Relaxed surfaces of HfTaCo (P4/mbm)

Miller indices refer to the conventional cell with roughly a = 6.2 Å, c = 5.2 Å. A slab's termination, or an adsorbate's site, needn't be the most stable one. Unless it was free, the lattice is the bulk crystal's, which may come from another functional.

A (211) slab (20 Co, 20 Hf and 20 Ta atoms), relaxed in r2SCAN:
60
Lattice="8.0386 0 0 1.3736 10.0281 0 0 0 25.9702" pbc="T T F"
Co 5.668 2.201 7.575
Co 6.136 7.414 7.678
Hf 2.122 9.326 7.835
Hf 6.255 4.784 8.038
Hf 3.087 1.482 8.061
Ta 1.489 4.141 8.076
Ta 3.845 6.479 8.314
Ta 6.952 9.859 8.306
Co 3.816 4.018 8.542
Hf 8.571 7.014 8.62
Co 4.487 9.011 8.599
Ta 7.934 1.967 8.725
Co 1.499 0.512 9.936
Co 2.229 5.478 9.869
Hf 5.421 2.407 10.075
Ta 6.123 7.373 10.113
Hf 7.765 4.557 10.54
Ta 8.46 9.572 10.492
Ta 2.292 2.899 10.583
Hf 2.939 7.979 10.574
Ta 4.637 5.121 10.925
Hf 3.916 0.088 10.955
Co 7.918 2.003 11.214
Co 8.536 7.022 11.175
Co 6.195 3.589 12.423
Co 6.923 8.553 12.368
Ta 1.444 0.479 12.591
Hf 2.152 5.509 12.556
Ta 3.826 2.726 12.943
Hf 6.263 1.008 12.971
Ta 6.96 6.013 13.027
Hf 4.522 7.731 12.999
Hf 0.595 3.229 13.414
Ta 1.303 8.26 13.379
Co 4.591 5.15 13.547
Co 3.863 0.186 13.602
Co 2.25 1.717 14.795
Co 2.868 6.736 14.757
Ta 6.149 3.618 15.045
Hf 6.869 8.651 15.015
Hf 7.847 0.76 15.396
Hf 3.02 4.182 15.43
Ta 8.494 5.84 15.388
Ta 3.699 9.195 15.478
Ta 4.663 1.366 15.857
Hf 5.364 6.332 15.895
Co 1.248 8.227 16.035
Co 0.518 3.261 16.101
Ta 2.852 6.772 17.246
Hf 2.214 1.725 17.351
Co 6.969 4.721 17.428
Co 7.672 9.756 17.372
Ta 6.94 2.26 17.656
Ta 5.207 8.908 17.664
Hf 4.531 3.955 17.933
Ta 1.259 4.597 17.894
Hf 7.698 7.257 17.909
Hf 1.999 9.441 18.135
Co 4.65 1.325 18.292
Co 5.118 6.538 18.395

A (100) slab (16 Co, 16 Hf and 16 Ta atoms), relaxed in r2SCAN:
48
Lattice="5.1758 0 0 0 12.3013 0 0 0 27.3013" pbc="T T F"
Co 1.341 12.257 7.682
Co 3.835 12.257 7.682
Hf 0 2.075 8.451
Hf 0 8.274 8.519
Ta 2.588 10.334 8.732
Ta 2.588 4.27 8.833
Ta 2.588 0.94 9.592
Hf 0 5.195 9.562
Hf 0 11.363 9.579
Ta 2.588 7.175 9.732
Co 1.317 3.036 10.387
Co 3.859 3.036 10.387
Co 1.314 9.195 10.434
Co 3.861 9.195 10.434
Ta 2.588 5.201 11.596
Hf 0 7.142 11.62
Ta 2.588 11.327 11.634
Hf 0 1.067 11.667
Hf 0 4.06 12.592
Hf 0 10.208 12.611
Ta 2.588 2.102 12.654
Ta 2.588 8.237 12.675
Co 1.325 12.297 13.63
Co 3.85 12.297 13.63
Co 1.325 6.155 13.672
Co 3.85 6.155 13.672
Ta 2.588 4.049 14.648
Ta 2.588 10.215 14.627
Hf 0 2.09 14.709
Hf 0 8.244 14.69
Hf 0 5.084 15.635
Ta 2.588 0.95 15.705
Ta 2.588 7.125 15.667
Hf 0 11.31 15.681
Co 1.317 3.114 16.914
Co 3.859 3.114 16.914
Co 1.314 9.256 16.867
Co 3.861 9.256 16.867
Ta 2.588 11.277 17.569
Hf 0 0.956 17.74
Ta 2.588 5.21 17.71
Hf 0 7.089 17.722
Ta 2.588 1.881 18.468
Ta 2.588 8.118 18.569
Hf 0 10.178 18.782
Hf 0 4.076 18.851
Co 1.341 6.195 19.619
Co 3.835 6.195 19.619

A (101) slab (12 Co, 12 Hf and 12 Ta atoms), relaxed in r2SCAN:
36
Lattice="6.1506 0 0 0 8.0386 0 0 0 25.5931" pbc="T T F"
Hf 4.024 2.588 7.537
Ta 1.215 6.265 7.712
Co 3.013 0.037 7.904
Co 6.076 4.157 7.895
Hf 1.07 1.783 8.161
Ta 4.133 5.716 8.304
Hf 5.107 0.266 9.508
Ta 2.125 4.242 9.517
Co 6.139 5.912 9.716
Co 3.098 1.918 9.784
Ta 5.142 3.452 10.133
Hf 2.052 7.523 10.168
Ta 0.988 1.935 11.426
Hf 4.09 5.905 11.5
Co 3.104 3.462 11.794
Co 6.145 7.551 11.836
Hf 0.991 5.105 12.13
Ta 4.081 1.056 12.17
Ta 2.07 7.568 13.423
Hf 5.159 3.519 13.464
Co 0.006 1.073 13.757
Co 3.047 5.162 13.799
Hf 2.061 2.719 14.093
Ta 5.162 6.689 14.167
Hf 4.098 1.101 15.425
Ta 1.009 5.172 15.46
Co 3.052 6.706 15.809
Co 0.011 2.712 15.877
Hf 1.044 0.32 16.085
Ta 4.026 4.382 16.076
Ta 2.018 2.908 17.289
Hf 5.08 6.841 17.432
Co 3.137 0.549 17.689
Co 0.075 4.467 17.698
Ta 4.936 2.359 17.881
Hf 2.126 6.036 18.056

A (332) slab (36 Co, 36 Hf and 36 Ta atoms), relaxed in r2SCAN:
108
Lattice="8.6983 0 0 0 17.7977 0 0 0 25.1807" pbc="T T F"
Hf 6.524 9.415 7.517
Co 4.446 7.729 7.614
Co 8.602 7.729 7.614
Hf 6.524 15.547 7.571
Co 4.414 16.995 7.612
Co 8.633 16.995 7.612
Ta 6.524 0.647 7.731
Hf 5.123 3.55 7.656
Hf 7.925 3.55 7.656
Ta 6.524 6.41 7.828
Ta 5.193 12.146 7.811
Ta 7.855 12.146 7.811
Hf 2.175 8.63 8.586
Co 0.071 1.383 8.69
Co 4.278 1.383 8.69
Hf 2.175 2.852 8.692
Co 0.121 10.215 8.707
Co 4.229 10.215 8.707
Hf 0.682 14.699 8.802
Hf 3.667 14.699 8.802
Ta 2.175 17.591 8.849
Ta 2.175 11.578 8.938
Ta 0.692 5.735 8.965
Ta 3.657 5.735 8.965
Ta 6.524 5.023 10.041
Hf 5.069 8.051 10.032
Hf 7.978 8.051 10.032
Co 0.047 12.408 9.989
Co 4.302 12.408 9.989
Hf 6.524 13.939 9.976
Ta 5.107 16.924 9.978
Ta 7.941 16.924 9.978
Hf 6.524 2.092 10.1
Co 0.088 3.571 10.075
Co 4.261 3.571 10.075
Ta 6.524 10.885 10.108
Ta 2.175 16.209 11.209
Hf 0.726 1.315 11.308
Hf 3.623 1.315 11.308
Co 0.026 5.77 11.342
Co 4.323 5.77 11.342
Hf 2.175 7.335 11.311
Hf 2.175 13.216 11.342
Co 4.353 14.72 11.295
Co 8.694 14.72 11.295
Ta 2.175 4.28 11.382
Ta 0.776 10.228 11.37
Ta 3.573 10.228 11.37
Hf 6.524 0.593 12.573
Ta 5.093 3.585 12.59
Ta 7.954 3.585 12.59
Hf 6.524 6.577 12.608
Co 4.361 8.07 12.63
Co 8.686 8.07 12.63
Ta 6.524 9.556 12.584
Hf 5.07 12.484 12.59
Hf 7.978 12.484 12.59
Ta 6.524 15.412 12.597
Co 4.361 16.898 12.551
Co 8.686 16.898 12.551
Co 0.026 1.4 13.839
Co 4.323 1.4 13.839
Ta 2.175 2.89 13.798
Hf 2.175 11.751 13.839
Ta 0.776 14.74 13.81
Ta 3.573 14.74 13.81
Hf 0.726 5.855 13.872
Hf 3.623 5.855 13.872
Co 4.353 10.248 13.885
Co 8.694 10.248 13.885
Hf 2.175 17.633 13.87
Ta 2.175 8.758 13.972
Ta 6.524 2.147 15.139
Co 0.088 3.599 15.106
Co 4.261 3.599 15.106
Hf 6.524 5.077 15.081
Ta 6.524 14.082 15.073
Hf 5.069 16.917 15.149
Hf 7.978 16.917 15.149
Ta 5.107 8.044 15.203
Ta 7.941 8.044 15.203
Hf 6.524 11.028 15.205
Co 0.047 12.56 15.191
Co 4.302 12.56 15.191
Ta 0.692 1.435 16.216
Ta 3.657 1.435 16.216
Ta 2.175 13.39 16.243
Ta 2.175 7.377 16.332
Hf 0.682 10.268 16.379
Hf 3.667 10.268 16.379
Hf 2.175 4.318 16.488
Co 0.071 5.787 16.491
Co 4.278 5.787 16.491
Co 0.121 14.753 16.473
Co 4.229 14.753 16.473
Hf 2.175 16.338 16.595
Ta 6.524 0.76 17.353
Ta 5.193 12.822 17.37
Ta 7.855 12.822 17.37
Hf 5.123 3.62 17.525
Hf 7.925 3.62 17.525
Ta 6.524 6.522 17.45
Co 4.414 7.973 17.568
Co 8.633 7.973 17.568
Hf 6.524 9.421 17.61
Co 4.446 17.239 17.567
Co 8.602 17.239 17.567
Hf 6.524 15.552 17.664

A (001) slab (8 Co, 8 Hf and 8 Ta atoms), relaxed in r2SCAN with the first 12 atoms held:
24
Lattice="6.1506 0 0 0 6.1506 0 0 0 24.0151" pbc="T T F"
Ta 4.075 1 10.088
Ta 1 2.076 10.088
Ta 5.151 4.075 10.088
Ta 2.076 5.151 10.088
Co 0 0 11.339
Co 3.075 3.075 11.339
Hf 2.05 1.025 12.676
Hf 5.126 2.05 12.676
Hf 1.025 4.1 12.676
Hf 4.1 5.126 12.676
Co 0 0 14.012
Co 3.075 3.075 14.012
Hf 2.06 1.015 7.617
Hf 5.135 2.06 7.617
Hf 1.015 4.091 7.617
Hf 4.091 5.135 7.617
Co 0 0 8.812
Co 3.075 3.075 8.812
Ta 4.136 1.06 15.283
Ta 1.06 2.015 15.283
Ta 5.09 4.136 15.283
Ta 2.015 5.09 15.283
Co 0 0 16.386
Co 3.075 3.075 16.386

A (110) slab (12 Co, 12 Hf and 12 Ta atoms), relaxed in r2SCAN with the first 12 atoms held:
36
Lattice="5.1758 0 0 0 8.6983 0 0 0 26.6335" pbc="T T F"
Ta 2.588 6.524 11.849
Hf 0 2.175 11.885
Co 1.336 0 12.61
Co 3.839 0 12.61
Co 1.336 4.349 12.61
Co 3.839 4.349 12.61
Hf 0 6.524 13.335
Ta 2.588 2.175 13.37
Hf 0 0.725 14.784
Hf 0 3.624 14.784
Ta 2.588 5.11 14.784
Ta 2.588 7.938 14.784
Hf 0 6.524 7.534
Ta 2.588 2.175 7.84
Co 1.331 4.379 8.238
Co 3.845 4.379 8.238
Co 1.331 8.668 8.238
Co 3.845 8.668 8.238
Hf 0 2.175 8.971
Ta 2.588 6.524 9.075
Ta 2.588 0.749 10.42
Ta 2.588 3.601 10.42
Hf 0 5.055 10.385
Hf 0 7.993 10.385
Ta 2.588 2.175 16.128
Hf 0 6.524 16.312
Co 1.326 4.376 16.961
Co 3.85 4.376 16.961
Co 1.326 8.672 16.961
Co 3.85 8.672 16.961
Hf 0 2.175 17.783
Ta 2.588 6.524 18.075
Ta 2.588 0.799 18.796
Ta 2.588 3.55 18.796
Hf 0 5.086 19.07
Hf 0 7.961 19.07

A (310) slab (24 Co, 24 Hf and 24 Ta atoms), relaxed in r2SCAN:
72
Lattice="5.1758 0 0 0 19.45 0 0 0 25.4053" pbc="T T F"
Hf 0 7.841 7.631
Hf 0 11.663 7.567
Ta 2.588 1.881 7.789
Co 1.428 13.725 7.832
Co 3.748 13.725 7.832
Ta 2.588 18.074 7.775
Co 1.201 3.896 7.856
Co 3.975 3.896 7.856
Hf 0 15.958 7.993
Hf 0 19.281 8.065
Ta 2.588 5.962 8.398
Ta 2.588 9.419 8.485
Ta 2.588 12.017 9.457
Ta 2.588 15.203 9.484
Hf 0 2.248 9.554
Hf 0 5.372 9.561
Co 1.306 17.444 9.614
Co 3.87 17.444 9.614
Co 1.324 7.726 9.666
Co 3.852 7.726 9.666
Ta 2.588 0.431 10.023
Hf 0 10.127 9.988
Hf 0 13.339 10.018
Ta 2.588 3.56 10.186
Ta 2.588 6.084 11.428
Ta 2.588 9.44 11.447
Hf 0 15.917 11.371
Hf 0 19.092 11.37
Co 1.325 11.677 11.734
Co 3.851 11.677 11.734
Co 1.327 1.937 11.818
Co 3.849 1.937 11.818
Hf 0 7.495 12.029
Ta 2.588 13.97 11.951
Ta 2.588 17.235 12.053
Hf 0 4.209 12.159
Hf 0 13.296 13.247
Ta 2.588 0.27 13.352
Hf 0 10.01 13.376
Ta 2.588 3.535 13.454
Co 1.327 15.568 13.587
Co 3.849 15.568 13.587
Co 1.325 5.828 13.671
Co 3.851 5.828 13.671
Hf 0 1.588 14.034
Ta 2.588 8.065 13.958
Ta 2.588 11.421 13.977
Hf 0 17.863 14.036
Ta 2.588 13.945 15.219
Hf 0 4.166 15.387
Hf 0 7.378 15.417
Ta 2.588 17.074 15.382
Co 1.324 9.779 15.739
Co 3.852 9.779 15.739
Co 1.306 0.061 15.791
Co 3.87 0.061 15.791
Hf 0 12.133 15.844
Ta 2.588 2.302 15.922
Ta 2.588 5.488 15.949
Hf 0 15.257 15.851
Ta 2.588 8.086 16.92
Ta 2.588 11.543 17.007
Hf 0 17.674 17.34
Hf 0 1.547 17.413
Co 1.201 13.609 17.549
Co 3.975 13.609 17.549
Co 1.428 3.78 17.574
Co 3.748 3.78 17.574
Ta 2.588 15.624 17.616
Ta 2.588 18.881 17.631
Hf 0 5.842 17.838
Hf 0 9.664 17.775

A (210) slab (16 Co, 16 Hf and 16 Ta atoms), relaxed in r2SCAN with the first 19 atoms held:
48
Lattice="5.1758 0 0 0 13.7532 0 0 0 25.5442" pbc="T T F"
Hf 0 5.501 10.709
Ta 2.588 6.911 11.179
Co 1.336 1.375 11.626
Co 3.839 1.375 11.626
Ta 2.588 3.679 11.592
Ta 2.588 12.825 11.66
Ta 2.588 9.593 12.073
Hf 0 11.003 12.543
Hf 0 3.209 13.001
Co 1.336 5.501 13.001
Co 3.839 5.501 13.001
Hf 0 7.794 13.001
Hf 0 0 13.46
Ta 2.588 1.409 13.93
Ta 2.588 11.931 14.343
Ta 2.588 7.324 14.411
Co 1.336 9.627 14.377
Co 3.839 9.627 14.377
Ta 2.588 4.092 14.824
Hf 0 0.798 7.52
Co 1.427 2.913 7.547
Co 3.749 2.913 7.547
Hf 0 5.045 7.466
Hf 0 10.895 8.065
Ta 2.588 12.497 8.688
Co 1.301 6.859 8.81
Co 3.875 6.859 8.81
Ta 2.588 4.656 9.002
Ta 2.588 9.062 9.077
Ta 2.588 1.419 9.34
Hf 0 2.794 9.758
Co 1.324 10.954 10.108
Co 3.852 10.954 10.108
Hf 0 13.365 10.127
Hf 0 8.601 10.27
Hf 0 5.538 15.256
Hf 0 2.473 15.692
Co 1.307 0.071 15.898
Co 3.869 0.071 15.898
Hf 0 11.417 15.908
Hf 0 8.187 16.277
Ta 2.588 9.642 16.381
Ta 2.588 6.148 16.871
Ta 2.588 2.058 16.964
Co 1.204 4.152 17.18
Co 3.972 4.152 17.18
Ta 2.588 12.41 17.205
Hf 0 0.575 17.915

A (221) slab (24 Co, 24 Hf and 24 Ta atoms), relaxed in r2SCAN with the first 27 atoms held:
72
Lattice="8.6983 0 0 4.3492 11.2281 0 0 0 26.6948" pbc="T T F"
Hf 6.524 2.806 11.176
Ta 9.459 11.087 11.51
Ta 12.287 11.087 11.51
Hf 10.873 8.14 11.844
Co 4.349 6.627 11.994
Co 8.698 6.627 11.994
Ta 2.175 5.178 12.211
Hf 3.624 2.245 12.512
Hf 9.423 2.245 12.512
Ta 6.524 10.539 12.813
Co 4.349 9.091 13.03
Co 8.698 9.091 13.03
Hf 6.524 7.578 13.18
Ta 5.11 4.631 13.514
Ta 7.938 4.631 13.514
Hf 6.524 1.683 13.849
Co 4.349 0.17 13.999
Co 8.698 0.17 13.999
Ta 10.873 9.95 14.216
Hf 3.624 7.017 14.517
Hf 9.423 7.017 14.517
Ta 2.175 4.083 14.818
Co 4.349 2.635 15.035
Co 8.698 2.635 15.035
Hf 2.175 1.122 15.185
Ta 5.11 9.402 15.519
Ta 7.938 9.402 15.519
Ta 0.841 1.286 7.783
Ta 3.509 1.286 7.783
Hf 6.524 9.81 7.817
Co 4.415 8.149 8.094
Co 8.632 8.149 8.094
Ta 6.524 6.895 8.448
Hf 5.095 4.089 8.584
Hf 7.953 4.089 8.584
Co 4.215 10.774 8.913
Co 8.832 10.774 8.913
Ta 6.524 0.959 8.973
Hf 10.873 9.192 9.014
Hf 2.175 3.428 9.66
Ta 3.631 6.351 9.672
Ta 9.416 6.351 9.672
Co 4.372 1.904 9.889
Co 8.676 1.904 9.889
Ta 2.175 0.375 10.195
Hf 5.074 8.76 10.46
Hf 7.973 8.76 10.46
Ta 6.524 5.752 10.798
Co 4.291 4.283 11.006
Co 8.757 4.283 11.006
Hf 6.524 6.477 15.83
Co 4.269 4.96 16.033
Co 8.779 4.96 16.033
Ta 6.524 3.532 16.245
Hf 5.066 0.507 16.551
Hf 7.981 0.507 16.551
Ta 10.873 8.86 16.801
Co 4.289 7.36 17.165
Co 8.758 7.36 17.165
Hf 10.873 5.834 17.286
Ta 3.645 2.912 17.383
Ta 9.403 2.912 17.383
Hf 2.175 0.004 17.954
Ta 6.524 8.303 17.995
Co 4.357 9.665 18.012
Co 8.69 9.665 18.012
Hf 5.109 5.318 18.379
Hf 7.939 5.318 18.379
Ta 6.524 2.321 18.569
Co 4.456 1.037 18.93
Co 8.591 1.037 18.93
Hf 10.873 10.634 19.137

A (111) slab (32 Co, 32 Hf and 32 Ta atoms), relaxed in r2SCAN:
96
Lattice="8.0386 0 0 1.3736 14.6306 0 0 0 28.3188" pbc="T T F"
Hf 8.507 10.936 7.684
Hf 1.998 13.352 7.688
Co 4.6 12.744 8.321
Ta 7.013 13.566 8.318
Co 5.658 1.41 8.367
Co 8.119 5.299 8.422
Co 2.057 8.79 8.358
Ta 2.217 6.371 8.453
Hf 3.07 0.628 8.563
Hf 7.704 7.97 8.573
Ta 7.984 0.994 9.345
Ta 1.568 3.426 9.303
Ta 4.622 8.218 9.299
Ta 6.136 10.628 9.273
Hf 6.231 3.743 9.478
Hf 2.977 11.02 9.505
Co 3.839 2.784 9.876
Co 6.08 6.344 9.88
Co 8.505 9.989 10.025
Co 2.889 13.746 9.997
Ta 8.534 12.599 10.271
Ta 3.848 5.308 10.382
Hf 5.447 0.824 10.782
Hf 8.529 5.72 10.827
Hf 5.275 12.971 10.802
Hf 2.108 8.13 10.851
Ta 2.299 1.17 11.397
Ta 6.933 8.423 11.408
Co 7.927 0.115 11.647
Co 2.2 3.755 11.632
Co 4.553 7.417 11.654
Co 6.919 11.038 11.677
Hf 7.775 2.771 11.889
Hf 4.448 10.076 11.9
Ta 4.615 3.103 12.472
Ta 6.125 5.483 12.491
Ta 1.283 10.445 12.473
Ta 2.828 12.81 12.457
Hf 2.904 5.883 13.108
Hf 7.635 13.189 13.06
Co 6.206 1.182 13.347
Co 0.504 4.828 13.363
Co 2.858 8.508 13.372
Co 5.225 12.17 13.357
Ta 3.793 0.152 13.558
Ta 8.479 7.468 13.577
Hf 0.601 0.487 14.153
Hf 2.166 2.911 14.159
Hf 5.287 7.809 14.16
Hf 6.852 10.232 14.166
Ta 7.013 3.252 14.742
Ta 3.661 10.567 14.76
Co 4.595 2.212 14.947
Co 6.949 5.891 14.956
Co 1.247 9.537 14.972
Co 3.601 13.18 14.961
Hf 4.549 4.837 15.21
Hf 1.191 12.161 15.259
Ta 6.17 0.275 15.845
Ta 1.328 5.237 15.828
Ta 2.838 7.616 15.847
Ta 5.999 12.54 15.862
Hf 3.005 0.644 16.419
Hf 7.716 7.949 16.43
Co 1.908 14.312 16.642
Co 2.9 3.302 16.665
Co 5.253 6.965 16.687
Co 7.565 10.604 16.671
Ta 0.52 2.297 16.91
Ta 5.154 9.549 16.922
Hf 5.346 2.589 17.468
Hf 6.963 4.999 17.492
Hf 2.006 9.895 17.537
Hf 3.552 12.379 17.517
Ta 3.605 5.412 17.936
Ta 8.331 12.751 18.048
Co 6.987 0.73 18.294
Co 5.938 11.604 18.322
Co 1.373 4.376 18.439
Co 3.614 7.936 18.443
Hf 1.222 6.976 18.841
Hf 5.849 14.33 18.813
Ta 1.317 0.091 19.046
Ta 2.831 2.501 19.019
Ta 5.885 7.293 19.016
Ta 7.508 9.725 18.974
Hf 7.788 2.749 19.746
Hf 4.383 10.092 19.755
Ta 5.236 4.348 19.866
Co 7.373 5.421 19.896
Co 5.396 1.929 19.961
Co 1.795 9.31 19.952
Ta 1.814 11.784 20.001
Co 4.226 12.606 19.998
Hf 6.828 11.998 20.631
Hf 8.358 14.414 20.635

A (201) slab (16 Co, 16 Hf and 16 Ta atoms), relaxed in r2SCAN:
48
Lattice="6.1506 0 0 0 12.041 0 0 0 24.6506" pbc="T T F"
Ta 4.975 1.143 7.84
Co 6.135 5.614 7.83
Ta 4.251 7.164 7.84
Co 3.091 11.635 7.83
Hf 4.001 4.065 7.946
Hf 5.225 10.086 7.946
Hf 0.943 3.42 8.734
Hf 2.133 9.441 8.734
Co 2.979 1.816 8.893
Co 0.097 7.836 8.893
Ta 0.969 0.142 9.295
Ta 2.106 6.163 9.295
Ta 5.177 5.606 10.15
Ta 4.049 11.626 10.15
Co 3.048 4.043 10.294
Co 0.027 10.063 10.294
Hf 5.119 2.363 10.575
Hf 4.107 8.383 10.575
Hf 2.068 1.85 11.413
Hf 1.007 7.87 11.413
Co 6.147 0.16 11.672
Co 3.079 6.181 11.672
Ta 0.991 4.578 11.85
Ta 2.085 10.599 11.85
Ta 4.066 4.058 12.8
Ta 5.16 10.078 12.8
Co 0.004 2.455 12.978
Co 3.071 8.476 12.978
Hf 4.082 0.766 13.238
Hf 5.144 6.786 13.238
Hf 1.031 0.253 14.075
Hf 2.044 6.273 14.075
Co 6.124 4.593 14.356
Co 3.102 10.614 14.356
Ta 2.101 3.03 14.501
Ta 0.974 9.051 14.501
Ta 5.181 2.473 15.355
Ta 4.045 8.494 15.355
Co 3.172 0.8 15.758
Co 6.054 6.82 15.758
Hf 4.018 5.216 15.916
Hf 5.208 11.236 15.916
Hf 0.926 4.571 16.705
Hf 2.15 10.591 16.705
Ta 1.176 1.472 16.811
Co 3.059 3.022 16.82
Ta 1.899 7.493 16.811
Co 0.016 9.042 16.82
